Relaxed crystal structures

Nb3Au (Pm-3n), relaxed in PBE:
{"group": "Pm-3n", "cell": {"a": 5.236}, "sites": [["Nb", "6c", 0.25, 0, 0.5], ["Au", "2a", 0, 0, 0]]}

NbRu (P4/mmm), relaxed in PBE:
{"group": "P4/mmm", "cell": {"a": 3.058, "c": 3.417}, "sites": [["Nb", "1a", 0, 0, 0], ["Ru", "1d", 0.5, 0.5, 0.5]]}

NbRe (Pm-3m), relaxed in PBE:
{"group": "Pm-3m", "cell": {"a": 3.201}, "sites": [["Nb", "1a", 0, 0, 0], ["Re", "1b", 0.5, 0.5, 0.5]]}

NbAu2 (P6/mmm), relaxed in PBE:
{"group": "P6/mmm", "cell": {"a": 4.689, "c": 2.764}, "sites": [["Nb", "1a", 0, 0, 0], ["Au", "2d", "1/3", "2/3", 0.5]]}

Nb4ReRu3 (Im-3m), relaxed in PBE:
{"group": "Im-3m", "cell": {"a": 6.359}, "sites": [["Nb", "8c", 0.25, 0.25, 0.25], ["Re", "2a", 0, 0, 0], ["Ru", "6b", 0, 0.5, 0.5]]}

Nb4ReOs3 (Im-3m), relaxed in PBE:
{"group": "Im-3m", "cell": {"a": 6.379}, "sites": [["Nb", "8c", 0.25, 0.25, 0.25], ["Re", "2a", 0, 0, 0], ["Os", "6b", 0, 0.5, 0.5]]}

NbOs (Pm-3m), relaxed in PBE:
{"group": "Pm-3m", "cell": {"a": 3.187}, "sites": [["Nb", "1a", 0, 0, 0], ["Os", "1b", 0.5, 0.5, 0.5]]}

Nb5ReRu4 (R-3m), relaxed in PBE:
{"group": "R-3m", "cell": {"a": 4.492, "c": 27.676}, "sites": [["Re", "3a", 0, 0, 0], ["Ru", "6c", 0, 0, 0.1979], ["Ru", "6c", 0, 0, 0.4063], ["Nb", "6c", 0, 0, 0.0965], ["Nb", "6c", 0, 0, 0.3019], ["Nb", "3b", 0, 0, 0.5]]}

ZrNb3Ru4 (Im-3m), relaxed in PBE:
{"group": "Im-3m", "cell": {"a": 6.391}, "sites": [["Ru", "8c", 0.25, 0.25, 0.25], ["Zr", "2a", 0, 0, 0], ["Nb", "6b", 0, 0.5, 0.5]]}

TiNb3Ru4 (Im-3m), relaxed in PBE:
{"group": "Im-3m", "cell": {"a": 6.305}, "sites": [["Ru", "8c", 0.25, 0.25, 0.25], ["Ti", "2a", 0, 0, 0], ["Nb", "6b", 0, 0.5, 0.5]]}

Nb9Ru7 (Pm-3m), relaxed in PBE:
{"group": "Pm-3m", "cell": {"a": 6.373}, "sites": [["Nb", "1a", 0, 0, 0], ["Nb", "8g", 0.2492, 0.2492, 0.2492], ["Ru", "3d", 0.5, 0, 0], ["Ru", "3c", 0, 0.5, 0.5], ["Ru", "1b", 0.5, 0.5, 0.5]]}

Nb9Ru4Os3 (Pm-3m), relaxed in PBE:
{"group": "Pm-3m", "cell": {"a": 6.384}, "sites": [["Nb", "1a", 0, 0, 0], ["Nb", "8g", 0.2489, 0.2489, 0.2489], ["Os", "3d", 0.5, 0, 0], ["Ru", "3c", 0, 0.5, 0.5], ["Ru", "1b", 0.5, 0.5, 0.5]]}

Nb4Ru3 (R-3), relaxed in PBE:
{"group": "R-3", "cell": {"a": 11.927, "c": 5.519}, "sites": [["Nb", "3a", 0, 0, 0], ["Nb", "3b", 0, 0, 0.5], ["Nb", "18f", 0.4295, 0.1433, 0.4977], ["Ru", "18f", 0.4265, 0.1412, -0.0074]]}

Nb7Ni6 (R-3m), relaxed in PBE:
{"group": "R-3m", "cell": {"a": 4.934, "c": 26.969}, "sites": [["Nb", "3a", 0, 0, 0], ["Nb", "6c", 0, 0, 0.1641], ["Nb", "6c", 0, 0, 0.3472], ["Nb", "6c", 0, 0, 0.4516], ["Ni", "18h", 0.8362, 0.1638, 0.2549]]}
